Relaxed structures from a DFT study of an adatom of Au on free-standing monolayer SnS (puckered)

They can include metastable forms and reference structures, such as a clean host or a free molecule. Learned potentials proposed many of the starting structures, and made any amorphous part.

A slab (AuS50Sn50, charge -1), relaxed in HSE06:
101
Lattice="19.8228 0 0 0 22.1929 0 0 0 19" pbc="T T F"
Sn 15.899 17.754 6.84
Sn 19.782 17.753 6.839
Sn 3.942 4.415 6.9
Sn 7.929 4.402 6.903
Sn 11.916 4.415 6.9
Sn 15.873 4.394 6.905
Sn 19.808 4.394 6.905
Sn 3.961 8.861 6.891
Sn 7.929 8.852 6.878
Sn 11.897 8.861 6.891
Sn 15.864 8.881 6.908
Sn 19.818 8.881 6.908
Sn 0.003 13.338 6.935
Sn 3.966 13.294 6.871
Sn 7.929 13.275 6.867
Sn 11.892 13.294 6.871
Sn 15.856 13.337 6.935
Sn 3.947 17.709 6.88
Sn 7.929 17.726 6.88
Sn 11.912 17.709 6.881
Sn 15.954 22.023 6.897
Sn 19.727 22.023 6.897
Sn 3.917 22.143 6.902
Sn 11.942 22.143 6.903
Sn 7.929 22.181 6.891
S 5.954 11.54 7.246
S 9.905 11.541 7.245
S 17.841 16.012 7.184
S 1.977 2.686 7.279
S 5.931 2.673 7.272
S 9.928 2.673 7.272
S 13.881 2.686 7.28
S 17.841 2.665 7.296
S 1.973 7.136 7.275
S 5.947 7.116 7.261
S 9.911 7.116 7.261
S 13.885 7.136 7.275
S 17.841 7.144 7.287
S 1.989 11.564 7.258
S 13.869 11.564 7.257
S 17.841 11.59 7.29
S 1.995 15.978 7.256
S 5.956 15.991 7.259
S 9.903 15.991 7.259
S 13.864 15.979 7.256
S 17.84 20.3 7.295
S 1.966 20.369 7.28
S 5.942 20.45 7.262
S 9.916 20.45 7.262
S 13.893 20.369 7.281
S -0.001 0.421 9.416
S 3.94 0.435 9.416
S 11.918 0.435 9.417
S 15.859 0.421 9.417
S 7.929 0.468 9.409
S 3.963 4.915 9.414
S 7.929 4.893 9.414
S 11.896 4.915 9.414
S 15.861 4.912 9.419
S 19.82 4.911 9.419
S 3.967 9.347 9.402
S 7.929 9.334 9.391
S 11.891 9.347 9.402
S 0.003 9.373 9.421
S 15.855 9.373 9.421
S 3.991 13.756 9.384
S 7.929 13.758 9.383
S 11.867 13.756 9.384
S 0.034 18.051 9.385
S 15.825 18.052 9.387
S 3.976 18.205 9.401
S 7.929 18.224 9.393
S 11.882 18.205 9.401
S 0.03 13.776 9.451
S 15.828 13.775 9.45
Sn 17.841 2.114 9.813
Sn 1.933 2.156 9.792
Sn 5.921 2.181 9.784
Sn 9.937 2.181 9.784
Sn 13.925 2.156 9.792
Sn 1.975 6.644 9.791
Sn 5.946 6.642 9.779
Sn 9.912 6.643 9.779
Sn 13.883 6.645 9.791
Sn 17.841 6.638 9.8
Sn 1.984 11.115 9.781
Sn 5.948 11.078 9.768
Sn 9.911 11.077 9.768
Sn 13.874 11.115 9.78
Sn 17.841 11.113 9.804
Sn 1.985 15.517 9.788
Sn 5.949 15.492 9.773
Sn 9.91 15.492 9.773
Sn 13.873 15.517 9.788
Sn 17.84 15.63 9.813
Sn 1.943 19.879 9.79
Sn 13.916 19.879 9.791
Sn 5.942 19.951 9.776
Sn 9.917 19.951 9.776
Sn 17.841 19.502 10.304
Au 17.845 17.54 12.161

A slab (AuS50Sn50, charge -2, net moment 1 μB), relaxed in r2SCAN+rVV10:
101
Lattice="19.7938 0 0 0 21.7673 0 0 0 19" pbc="T T F"
Sn 7.919 0.005 6.927
Sn 7.919 4.346 6.936
Sn 3.948 4.356 6.946
Sn 11.89 4.357 6.947
Sn 3.964 8.711 6.939
Sn 7.918 8.7 6.915
Sn 11.873 8.71 6.939
Sn 7.918 13.04 6.913
Sn 3.966 13.06 6.928
Sn 11.87 13.058 6.927
Sn 3.95 17.392 6.933
Sn 7.918 17.405 6.925
Sn 11.888 17.392 6.934
Sn 15.866 17.434 6.886
Sn 19.763 17.434 6.885
Sn 3.933 21.755 6.949
Sn 11.906 21.754 6.95
Sn 15.847 4.336 6.954
Sn 19.784 4.336 6.954
Sn -0.002 8.727 6.956
Sn 15.839 8.726 6.954
Sn 0.004 13.096 6.988
Sn 15.831 13.092 6.985
Sn 15.918 21.644 6.959
Sn 19.714 21.646 6.958
S 5.942 6.971 7.349
S 5.949 11.312 7.34
S 9.888 11.312 7.341
S 17.815 15.703 7.266
S 5.94 20.046 7.349
S 1.979 2.628 7.368
S 5.929 2.619 7.356
S 9.909 2.62 7.357
S 13.859 2.628 7.368
S 17.815 2.608 7.386
S 1.975 6.991 7.369
S 9.894 6.97 7.35
S 13.863 6.991 7.369
S 17.816 6.992 7.374
S 1.989 11.334 7.358
S 13.846 11.331 7.355
S 17.816 11.35 7.382
S 1.994 15.668 7.356
S 5.948 15.674 7.351
S 9.89 15.676 7.351
S 13.845 15.667 7.357
S 17.816 19.91 7.395
S 1.974 19.999 7.378
S 9.899 20.046 7.35
S 13.863 19.999 7.38
S 7.919 13.494 9.45
S 0.036 17.739 9.436
S 15.801 17.741 9.437
S 0.003 0.417 9.484
S 3.947 0.427 9.479
S 11.891 0.426 9.48
S 15.835 0.415 9.485
S 7.919 0.46 9.461
S 0.004 4.812 9.482
S 3.962 4.807 9.477
S 7.919 4.801 9.468
S 11.876 4.807 9.478
S 15.834 4.812 9.481
S 7.919 9.147 9.453
S 11.869 9.147 9.47
S 0.006 9.178 9.485
S 3.967 9.15 9.47
S 15.831 9.18 9.484
S 0.034 13.501 9.516
S 3.983 13.486 9.459
S 11.853 13.483 9.458
S 15.801 13.494 9.514
S 11.862 17.849 9.468
S 3.975 17.851 9.466
S 7.918 17.868 9.456
Sn 1.951 2.148 9.895
Sn 13.887 2.147 9.896
Sn 17.816 2.11 9.915
Sn 5.924 2.173 9.889
Sn 9.915 2.173 9.89
Sn 1.986 6.538 9.901
Sn 5.941 6.54 9.889
Sn 9.898 6.54 9.89
Sn 13.851 6.538 9.901
Sn 17.816 6.533 9.901
Sn 1.989 10.914 9.894
Sn 5.944 10.881 9.881
Sn 9.895 10.879 9.882
Sn 13.848 10.915 9.892
Sn 17.815 10.912 9.908
Sn 1.986 15.237 9.902
Sn 5.942 15.219 9.885
Sn 9.896 15.218 9.886
Sn 13.85 15.232 9.901
Sn 17.813 15.356 9.915
Sn 1.958 19.532 9.902
Sn 13.878 19.533 9.904
Sn 5.939 19.593 9.882
Sn 9.899 19.592 9.883
Sn 17.816 19.245 10.288
Au 17.821 17.23 12.115

A slab (AuS50Sn50, charge +1), relaxed in HSE06:
101
Lattice="19.8228 0 0 0 22.1929 0 0 0 19" pbc="T T F"
Sn 0 17.552 7.442
Sn 4.012 4.432 7.525
Sn 15.811 4.432 7.525
Sn 0 8.829 7.451
Sn 4.001 8.83 7.463
Sn 7.957 8.825 7.466
Sn 11.866 8.825 7.466
Sn 15.822 8.83 7.463
Sn 0 13.219 7.457
Sn 3.994 13.255 7.475
Sn 7.937 13.318 7.521
Sn 11.886 13.318 7.521
Sn 15.829 13.255 7.475
Sn 7.943 4.357 7.565
Sn 11.88 4.357 7.565
Sn 0 4.482 7.584
Sn 3.95 17.754 7.647
Sn 15.874 17.754 7.648
Sn 0 0.048 7.724
Sn 3.938 0.05 7.745
Sn 15.886 0.05 7.746
Sn 7.922 17.826 7.666
Sn 11.902 17.826 7.666
Sn 7.918 22.176 7.665
Sn 11.905 22.176 7.665
S 2.003 11.519 7.847
S 17.82 11.519 7.847
S 1.999 7.109 7.873
S 5.984 7.104 7.889
S 9.911 7.077 7.893
S 13.838 7.105 7.889
S 17.823 7.11 7.874
S 5.99 11.545 7.875
S 13.833 11.545 7.875
S 9.911 11.602 7.896
S 2.019 15.919 7.912
S 17.804 15.919 7.912
S 5.95 2.646 8.01
S 9.911 2.604 8.012
S 13.873 2.646 8.01
S 2.013 2.767 8.026
S 17.809 2.767 8.028
S 5.922 16.069 8.013
S 9.912 16.094 8.007
S 13.901 16.07 8.013
S 9.912 20.441 8.072
S 5.89 20.463 8.082
S 13.933 20.463 8.082
S 1.925 20.481 8.157
S 17.899 20.482 8.159
S 4 4.978 10.038
S 15.823 4.978 10.038
S 0 9.315 9.973
S 3.989 9.324 9.985
S 7.953 9.329 9.991
S 11.87 9.329 9.991
S 15.834 9.324 9.985
S 0 13.664 9.993
S 3.987 13.689 10.013
S 15.836 13.689 10.013
S 0 17.922 9.986
S 7.944 4.903 10.071
S 11.878 4.903 10.071
S 0 4.994 10.095
S 7.933 13.782 10.059
S 11.89 13.783 10.059
S 7.915 0.448 10.194
S 11.908 0.448 10.195
S 3.951 0.562 10.249
S -0.001 0.978 10.184
S 3.911 18.189 10.232
S 15.913 18.191 10.232
S 7.897 18.261 10.204
S 11.926 18.261 10.204
S 15.872 0.562 10.25
Sn 2.008 6.736 10.416
Sn 6.001 6.687 10.429
Sn 9.911 6.652 10.432
Sn 13.821 6.688 10.429
Sn 17.815 6.737 10.416
Sn 1.996 11.044 10.378
Sn 17.827 11.044 10.378
Sn 5.971 11.054 10.399
Sn 9.911 11.062 10.418
Sn 13.852 11.055 10.399
Sn 1.984 15.365 10.436
Sn 17.839 15.366 10.436
Sn 9.911 2.194 10.547
Sn 5.939 15.441 10.506
Sn 13.884 15.442 10.506
Sn 9.912 15.516 10.503
Sn 1.878 19.643 10.528
Sn 17.946 19.647 10.531
Sn 5.976 2.247 10.555
Sn 13.846 2.247 10.556
Sn 2.149 2.52 10.579
Sn 17.674 2.52 10.58
Sn 5.953 20.024 10.596
Sn 9.912 19.975 10.599
Sn 13.871 20.023 10.597
Au 0.006 21.244 11.558

A slab (AuS50Sn50, net moment 1 μB), relaxed in HSE06:
101
Lattice="19.8228 0 0 0 22.1929 0 0 0 19" pbc="T T F"
Sn 3.96 13.294 7.15
Sn 7.929 13.264 7.132
Sn 11.899 13.295 7.15
Sn 3.983 17.714 7.102
Sn 7.929 17.715 7.102
Sn 11.876 17.714 7.102
Sn 0.029 17.766 7.055
Sn 15.83 17.765 7.054
Sn 3.959 22.18 7.123
Sn 7.93 22.173 7.119
Sn 11.9 22.179 7.122
Sn 3.945 4.402 7.169
Sn 7.929 4.416 7.159
Sn 11.914 4.402 7.168
Sn 15.871 4.381 7.189
Sn 19.811 4.381 7.19
Sn 3.954 8.845 7.176
Sn 11.904 8.845 7.175
Sn 15.863 8.831 7.188
Sn 19.818 8.831 7.188
Sn 7.929 8.862 7.171
Sn 15.865 13.294 7.174
Sn 19.817 13.294 7.174
Sn 15.926 22.083 7.204
Sn 19.755 22.083 7.204
S 5.945 2.68 7.535
S 9.914 2.68 7.535
S 5.937 11.542 7.537
S 9.922 11.543 7.536
S 1.994 15.988 7.487
S 5.956 15.975 7.5
S 9.902 15.975 7.499
S 13.864 15.988 7.487
S 17.841 16.057 7.504
S 1.993 20.424 7.506
S 5.947 20.44 7.494
S 9.912 20.44 7.494
S 13.866 20.424 7.505
S 17.841 2.649 7.594
S 1.974 2.659 7.558
S 13.885 2.659 7.557
S 1.976 7.106 7.573
S 5.941 7.126 7.554
S 9.918 7.126 7.554
S 13.883 7.106 7.572
S 17.841 7.103 7.583
S 1.96 11.574 7.57
S 13.899 11.574 7.569
S 17.841 11.563 7.579
S 17.841 20.331 7.695
S 7.93 0.446 9.646
S 11.892 0.436 9.649
S 7.93 13.761 9.648
S 0.107 18.162 9.569
S 3.988 18.199 9.623
S 7.929 18.211 9.618
S 11.871 18.199 9.623
S 15.751 18.163 9.567
S 0.006 0.413 9.719
S 3.967 0.437 9.651
S 15.853 0.413 9.719
S 0.003 4.876 9.712
S 3.969 4.887 9.69
S 7.93 4.894 9.681
S 11.89 4.886 9.689
S 15.856 4.875 9.711
S 0.001 9.329 9.71
S 3.957 9.346 9.695
S 7.93 9.349 9.69
S 11.902 9.346 9.695
S 15.857 9.329 9.709
S 3.963 13.797 9.66
S 11.896 13.798 9.66
S 15.865 13.828 9.71
S 19.817 13.828 9.711
Sn 9.915 2.174 10.05
Sn 5.957 15.509 10.029
Sn 9.903 15.51 10.028
Sn 17.841 15.451 9.96
Sn 2.01 15.604 10.031
Sn 13.85 15.604 10.031
Sn 2.015 19.947 10.023
Sn 5.959 19.948 10.013
Sn 9.9 19.948 10.013
Sn 13.843 19.947 10.022
Sn 17.841 2.129 10.112
Sn 1.972 2.155 10.077
Sn 5.944 2.174 10.051
Sn 13.887 2.154 10.076
Sn 1.982 6.608 10.092
Sn 5.946 6.624 10.072
Sn 9.913 6.624 10.072
Sn 13.876 6.608 10.091
Sn 17.841 6.599 10.103
Sn 17.841 11.044 10.096
Sn 1.986 11.066 10.088
Sn 5.947 11.088 10.062
Sn 9.912 11.088 10.061
Sn 13.873 11.066 10.088
Sn 17.84 19.615 10.298
Au 17.831 17.213 11.946

A slab (AuS50Sn50, net moment 1 μB), relaxed in HSE06:
101
Lattice="19.8228 0 0 0 22.1929 0 0 0 19" pbc="T T F"
Sn -0.001 8.864 7.31
Sn 3.982 8.861 7.3
Sn 7.944 8.86 7.277
Sn 11.878 8.86 7.277
Sn 15.839 8.861 7.3
Sn 3.966 13.317 7.345
Sn 7.933 13.315 7.313
Sn 11.889 13.315 7.313
Sn 15.855 13.317 7.344
Sn 4.003 4.427 7.385
Sn 7.932 4.363 7.399
Sn 11.889 4.364 7.399
Sn 15.819 4.428 7.385
Sn -0.001 4.462 7.433
Sn -0.001 13.314 7.367
Sn -0.001 17.738 7.547
Sn 3.967 17.748 7.537
Sn 15.855 17.749 7.537
Sn 7.925 17.788 7.475
Sn 11.897 17.788 7.475
Sn 7.898 22.17 7.547
Sn 11.923 22.17 7.547
Sn -0.001 22.135 7.642
S 1.989 7.136 7.713
S 5.964 7.135 7.703
S 9.911 7.123 7.688
S 13.857 7.136 7.702
S 17.833 7.136 7.713
S 1.985 11.573 7.709
S 5.948 11.582 7.683
S 9.911 11.568 7.665
S 13.873 11.581 7.683
S 17.836 11.573 7.709
Sn 3.895 22.179 7.667
Sn 15.927 22.18 7.667
S 9.911 2.631 7.844
S 5.961 16.011 7.791
S 13.861 16.011 7.791
S 9.911 16.058 7.795
S 5.947 2.656 7.865
S 13.874 2.657 7.864
S 2.011 2.762 7.879
S 17.81 2.763 7.879
S 1.978 15.997 7.859
S 17.844 15.997 7.859
S 9.911 20.447 7.916
S 5.891 20.449 7.977
S 13.93 20.45 7.977
S 1.923 20.444 8.2
S 17.899 20.445 8.2
S -0.001 9.351 9.83
S 3.98 9.356 9.817
S 7.938 9.363 9.792
S 11.884 9.363 9.792
S 15.841 9.356 9.816
S 7.946 13.74 9.84
S 11.876 13.74 9.839
S -0.001 5.013 9.935
S 3.997 5.001 9.887
S 7.944 4.954 9.89
S 11.877 4.954 9.89
S 15.824 5.002 9.887
S -0.001 13.708 9.905
S 3.988 13.732 9.879
S 15.834 13.732 9.879
S 7.931 18.196 10.017
S 11.891 18.196 10.017
S 7.928 0.478 10.06
S 11.893 0.478 10.06
S 3.957 0.581 10.15
S 15.865 0.582 10.149
S -0.001 0.919 10.058
S -0.001 18.027 10.114
S 4.038 18.051 10.081
S 15.784 18.051 10.081
Sn 5.992 6.726 10.239
Sn 9.911 6.703 10.226
Sn 13.83 6.726 10.239
Sn 1.992 11.082 10.227
Sn 5.966 11.094 10.207
Sn 9.911 11.106 10.193
Sn 13.856 11.094 10.206
Sn 17.829 11.081 10.227
Sn 2.006 6.75 10.251
Sn 17.816 6.75 10.25
Sn 5.956 15.484 10.305
Sn 9.911 15.459 10.294
Sn 13.865 15.484 10.305
Sn 9.911 2.221 10.383
Sn 5.979 2.261 10.41
Sn 13.842 2.261 10.41
Sn 2.11 2.499 10.431
Sn 17.711 2.5 10.431
Sn 1.994 15.416 10.359
Sn 17.827 15.416 10.359
Sn 9.911 19.935 10.423
Sn 5.94 19.879 10.472
Sn 13.881 19.88 10.471
Sn 1.943 19.713 10.664
Sn 17.878 19.713 10.663
Au -0.001 21.33 11.723

A slab (AuS50Sn50, charge -1), relaxed in HSE06:
101
Lattice="19.8228 0 0 0 22.1929 0 0 0 19" pbc="T T F"
Sn 3.971 8.846 7.147
Sn 7.935 8.844 7.064
Sn 11.888 8.844 7.065
Sn 15.853 8.846 7.148
Sn 7.934 13.279 7.106
Sn 11.889 13.279 7.106
Sn 0 8.864 7.2
Sn 7.921 4.294 7.348
Sn 11.903 4.295 7.348
Sn 3.947 13.374 7.267
Sn 15.876 13.374 7.267
Sn 0 4.416 7.44
Sn 3.993 4.379 7.37
Sn 15.831 4.379 7.37
S 9.911 11.49 7.395
Sn 0 13.406 7.36
S 5.944 7.124 7.543
S 9.912 7.127 7.492
S 13.879 7.125 7.543
S 5.905 11.601 7.488
S 13.918 11.601 7.489
Sn 7.931 17.789 7.485
Sn 11.892 17.789 7.485
S 1.977 7.134 7.609
S 17.846 7.134 7.609
S 1.969 11.628 7.607
S 17.854 11.628 7.607
S 6.006 15.977 7.711
S 13.817 15.976 7.711
S 9.912 16.058 7.703
Sn 3.986 17.751 7.668
Sn 15.837 17.75 7.668
Sn 7.857 22.154 7.694
Sn 11.966 22.154 7.695
S 5.936 2.625 7.91
S 9.912 2.589 7.858
S 13.887 2.625 7.91
Sn 0 17.876 7.909
S 2.011 2.754 7.964
S 17.812 2.754 7.964
S 1.949 16.056 7.989
S 17.874 16.056 7.989
S 9.912 20.463 8.021
Sn 3.795 22.078 7.977
Sn 16.028 22.078 7.978
Sn 0 22.015 8.059
S 5.859 20.432 8.198
S 13.964 20.432 8.198
S 1.91 20.375 8.781
S 17.913 20.376 8.782
S 3.984 9.374 9.648
S 7.928 9.374 9.558
S 11.895 9.374 9.558
S 15.839 9.374 9.648
S 7.983 13.608 9.618
S 11.839 13.608 9.618
S 0 9.376 9.71
S 7.957 5.028 9.787
S 11.867 5.028 9.788
S 4.014 5.076 9.833
S 15.809 5.076 9.833
S 4.019 13.707 9.807
S 15.804 13.707 9.807
S 0 5.097 9.906
Sn 9.912 11.151 9.944
S 0 13.675 9.912
Sn 9.912 6.794 10.048
Sn 5.986 11.117 10.015
Sn 13.837 11.117 10.016
S 7.983 18.103 10.047
S 11.84 18.103 10.047
Sn 6.01 6.813 10.093
Sn 13.813 6.813 10.093
Sn 2.004 11.096 10.108
Sn 17.819 11.096 10.108
S 7.934 0.528 10.182
S 11.889 0.528 10.183
Sn 2.02 6.825 10.156
Sn 17.803 6.825 10.156
Sn 9.912 15.297 10.166
Sn 5.976 15.482 10.236
Sn 13.847 15.481 10.236
S 4.216 17.787 10.182
S 15.607 17.786 10.182
S 0 1.071 10.312
S 3.972 0.706 10.379
S 15.852 0.707 10.379
Sn 9.912 2.269 10.417
Sn 2.029 15.348 10.439
Sn 17.794 15.348 10.439
Sn 6.006 2.348 10.476
Sn 13.818 2.348 10.476
Sn 2.112 2.639 10.529
Sn 17.712 2.639 10.529
S 0 17.851 10.523
Sn 9.911 19.862 10.495
Sn 5.955 19.675 10.637
Sn 13.868 19.675 10.638
Sn 1.855 19.533 11.257
Sn 17.968 19.533 11.258
Au 0 21.328 11.936

A slab (AuS50Sn50, net moment 1 μB), relaxed in HSE06:
101
Lattice="19.8228 0 0 0 22.1929 0 0 0 19" pbc="T T F"
Sn 0 8.848 7.313
Sn 3.984 8.844 7.302
Sn 7.945 8.843 7.28
Sn 11.879 8.843 7.28
Sn 15.84 8.843 7.303
Sn 3.967 13.298 7.337
Sn 7.933 13.297 7.307
Sn 11.889 13.298 7.307
Sn 15.856 13.299 7.338
Sn 7.933 4.348 7.407
Sn 11.89 4.348 7.408
Sn 0 4.449 7.439
Sn 4.004 4.413 7.391
Sn 15.818 4.412 7.393
Sn 0.001 13.296 7.36
Sn 0 17.721 7.541
Sn 3.966 17.734 7.528
Sn 15.856 17.733 7.529
Sn 7.925 17.772 7.466
Sn 11.898 17.771 7.466
Sn 7.899 22.155 7.546
Sn 11.923 22.155 7.547
Sn -0.001 22.122 7.648
S 1.99 7.12 7.718
S 5.965 7.119 7.708
S 9.912 7.108 7.694
S 13.858 7.119 7.709
S 17.833 7.119 7.718
S 1.986 11.556 7.705
S 5.949 11.564 7.679
S 9.911 11.55 7.661
S 13.873 11.565 7.679
S 17.838 11.556 7.705
Sn 3.897 22.167 7.668
Sn 15.926 22.166 7.672
S 5.96 15.995 7.78
S 9.911 16.042 7.787
S 13.863 15.994 7.78
S 5.948 2.641 7.871
S 9.912 2.616 7.852
S 13.875 2.64 7.873
S 2.012 2.749 7.885
S 17.811 2.748 7.886
S 1.978 15.981 7.851
S 17.845 15.98 7.851
S 9.911 20.43 7.912
S 5.892 20.436 7.974
S 13.93 20.435 7.976
S 1.924 20.433 8.201
S 17.898 20.432 8.206
S 0 9.338 9.831
S 3.981 9.343 9.817
S 15.842 9.344 9.818
S 7.939 9.35 9.794
S 11.884 9.35 9.794
S 7.946 13.726 9.832
S 11.876 13.726 9.832
S 7.945 4.941 9.897
S 11.878 4.941 9.898
S 0 4.999 9.941
S 3.999 4.988 9.893
S 15.825 4.987 9.895
S 0.001 13.692 9.898
S 3.989 13.717 9.871
S 15.834 13.717 9.871
S 7.93 18.177 10.009
S 11.892 18.176 10.009
S 7.93 0.458 10.061
S 11.892 0.458 10.062
S 0.001 0.907 10.065
S 0 18.007 10.108
S 4.037 18.033 10.073
S 15.784 18.03 10.073
S 3.958 0.565 10.152
S 15.865 0.565 10.156
Sn 5.993 6.712 10.245
Sn 9.912 6.689 10.233
Sn 13.831 6.711 10.246
Sn 1.994 11.069 10.225
Sn 5.967 11.082 10.204
Sn 9.911 11.095 10.19
Sn 13.856 11.083 10.204
Sn 17.83 11.07 10.225
Sn 2.007 6.736 10.255
Sn 17.817 6.736 10.256
Sn 9.911 15.445 10.287
Sn 5.955 15.472 10.295
Sn 13.868 15.471 10.295
Sn 5.982 2.24 10.416
Sn 9.911 2.199 10.39
Sn 13.84 2.241 10.418
Sn 2.114 2.486 10.436
Sn 17.711 2.485 10.437
Sn 1.995 15.401 10.351
Sn 17.828 15.401 10.351
Sn 9.911 19.916 10.418
Sn 5.94 19.86 10.468
Sn 13.882 19.858 10.469
Sn 1.942 19.694 10.662
Sn 17.879 19.69 10.666
Au 19.819 21.315 11.72

A slab (AuS50Sn50, charge +1), relaxed in rev-vdW-DF2:
101
Lattice="20.2639 0 0 0 21.2164 0 0 0 19" pbc="T T F"
Sn 0 8.527 7.416
Sn 4.083 8.53 7.431
Sn 8.127 8.52 7.425
Sn 12.136 8.519 7.426
Sn 16.181 8.529 7.431
Sn 0 12.734 7.446
Sn 4.085 4.303 7.45
Sn 8.108 4.259 7.512
Sn 12.155 4.259 7.512
Sn 16.179 4.303 7.452
Sn 4.078 12.766 7.455
Sn 8.115 12.815 7.487
Sn 12.148 12.814 7.487
Sn 16.185 12.765 7.456
Sn 0.001 16.923 7.463
Sn -0.001 0.074 7.609
Sn 8.092 0.053 7.589
Sn 12.169 0.054 7.589
Sn 0.001 4.334 7.55
Sn 4.047 17.048 7.604
Sn 16.214 17.045 7.603
Sn 8.102 17.086 7.595
Sn 12.159 17.087 7.597
Sn 4.022 0.099 7.684
Sn 16.239 0.1 7.684
S 2.04 6.75 7.833
S 10.131 6.706 7.846
S 18.223 6.749 7.834
S 2.045 10.971 7.829
S 6.115 10.989 7.842
S 14.148 10.988 7.842
S 18.218 10.972 7.829
S 10.132 2.446 7.936
S 6.069 2.467 7.945
S 14.194 2.467 7.945
S 6.122 6.747 7.853
S 14.143 6.747 7.853
S 10.131 11.046 7.863
S 2.045 15.195 7.908
S 18.218 15.196 7.908
S 10.131 15.284 7.941
S 2.074 2.574 7.99
S 18.192 2.573 7.988
S 6.048 15.288 7.955
S 14.213 15.287 7.957
S 6.037 19.482 8.011
S 10.131 19.478 8
S 14.226 19.482 8.01
S 1.951 19.51 8.134
S 18.308 19.508 8.132
S 4.097 4.712 10.011
S 16.168 4.709 10.014
S 0 8.856 9.989
S 4.08 8.862 10
S 8.134 8.868 9.997
S 12.129 8.868 9.998
S 16.184 8.862 10
S 0 13.016 10.027
S 4.077 13.045 10.037
S 16.186 13.044 10.038
S 0.001 17.126 10.046
S 0.007 0.979 10.087
S 8.119 4.622 10.073
S 12.145 4.623 10.072
S 0 4.716 10.105
S 8.104 13.116 10.07
S 12.158 13.115 10.07
S 4.035 0.422 10.243
S 8.088 0.379 10.166
S 12.176 0.377 10.166
S 16.227 0.423 10.241
S 4.025 17.321 10.223
S 16.233 17.317 10.225
S 8.088 17.365 10.178
S 12.173 17.367 10.18
Sn 10.132 6.432 10.429
Sn 2.042 6.516 10.418
Sn 6.131 6.47 10.436
Sn 14.133 6.469 10.436
Sn 18.223 6.515 10.418
Sn 2.044 10.638 10.404
Sn 18.22 10.638 10.404
Sn 6.103 10.652 10.413
Sn 10.131 10.656 10.433
Sn 14.16 10.651 10.414
Sn 6.093 2.206 10.531
Sn 10.131 2.195 10.513
Sn 14.173 2.206 10.531
Sn 2.028 14.77 10.474
Sn 6.091 14.848 10.509
Sn 14.17 14.844 10.51
Sn 18.237 14.767 10.474
Sn 10.13 14.916 10.498
Sn 2.22 2.456 10.588
Sn 18.051 2.453 10.585
Sn 18.275 18.843 10.583
Sn 1.986 18.869 10.595
Sn 10.13 19.145 10.569
Sn 6.109 19.21 10.574
Sn 14.147 19.218 10.573
Au 20.233 20.386 11.584

A slab (AuS50Sn50, net moment 1 μB), relaxed in rev-vdW-DF2:
101
Lattice="20.2639 0 0 0 21.2164 0 0 0 19" pbc="T T F"
Sn 4.074 4.291 7.308
Sn 8.1 4.258 7.349
Sn 12.165 4.257 7.349
Sn 16.191 4.291 7.308
Sn 0 8.535 7.293
Sn 4.071 8.531 7.292
Sn 8.123 8.527 7.278
Sn 12.142 8.527 7.278
Sn 16.193 8.531 7.292
Sn 0 12.779 7.331
Sn 4.057 12.782 7.32
Sn 8.109 12.785 7.3
Sn 12.155 12.785 7.3
Sn 16.207 12.782 7.32
Sn 8.085 0.043 7.406
Sn 12.18 0.043 7.406
Sn 0 4.301 7.361
Sn 0 17.023 7.412
Sn 4.056 17.018 7.421
Sn 8.105 17.05 7.382
Sn 12.159 17.049 7.382
Sn 16.208 17.018 7.421
Sn 0.001 21.199 7.351
Sn 3.999 0.051 7.487
Sn 16.265 0.05 7.487
S 10.132 2.464 7.748
S 2.034 6.748 7.682
S 6.102 6.749 7.69
S 10.132 6.721 7.679
S 14.163 6.748 7.69
S 18.23 6.748 7.682
S 2.03 10.984 7.69
S 6.085 10.992 7.677
S 10.132 10.99 7.671
S 14.179 10.992 7.677
S 18.235 10.985 7.69
S 6.083 15.231 7.731
S 14.181 15.231 7.731
S 10.132 15.256 7.728
S 2.064 2.548 7.772
S 6.071 2.465 7.764
S 14.194 2.465 7.764
S 18.201 2.547 7.773
S 2.026 15.222 7.778
S 18.238 15.222 7.777
S 6.048 19.469 7.81
S 10.132 19.469 7.784
S 14.216 19.469 7.81
S 1.961 19.477 7.953
S 18.304 19.477 7.953
S 0.002 0.774 9.845
S 8.119 8.869 9.843
S 12.146 8.869 9.843
S 8.115 4.628 9.906
S 12.15 4.628 9.906
S 0 4.683 9.918
S 4.083 4.678 9.869
S 16.182 4.677 9.87
S 0 8.86 9.862
S 4.069 8.867 9.858
S 16.196 8.867 9.858
S 0 13.055 9.908
S 4.068 13.071 9.895
S 8.118 13.084 9.868
S 12.146 13.084 9.868
S 16.196 13.071 9.895
S 4.029 0.395 10.043
S 8.1 0.374 9.975
S 12.164 0.374 9.975
S 16.236 0.395 10.044
S 0 17.242 9.999
S 4.114 17.248 10.004
S 16.149 17.247 10.003
S 8.106 17.337 9.96
S 12.158 17.337 9.96
Sn 6.098 10.66 10.247
Sn 10.132 10.673 10.245
Sn 14.166 10.66 10.247
Sn 6.076 2.175 10.342
Sn 10.132 2.177 10.322
Sn 14.189 2.175 10.342
Sn 10.132 6.432 10.257
Sn 2.042 6.472 10.258
Sn 6.11 6.453 10.265
Sn 14.154 6.452 10.265
Sn 18.223 6.472 10.258
Sn 2.036 10.649 10.258
Sn 18.228 10.649 10.258
Sn 2.032 14.828 10.335
Sn 18.232 14.828 10.334
Sn 6.082 14.883 10.301
Sn 10.132 14.872 10.288
Sn 14.183 14.883 10.301
Sn 10.132 19.134 10.347
Sn 2.123 2.347 10.367
Sn 18.143 2.346 10.367
Sn 6.093 19.126 10.369
Sn 14.17 19.125 10.369
Sn 2.03 18.972 10.51
Sn 18.233 18.971 10.509
Au -0.002 20.414 11.722
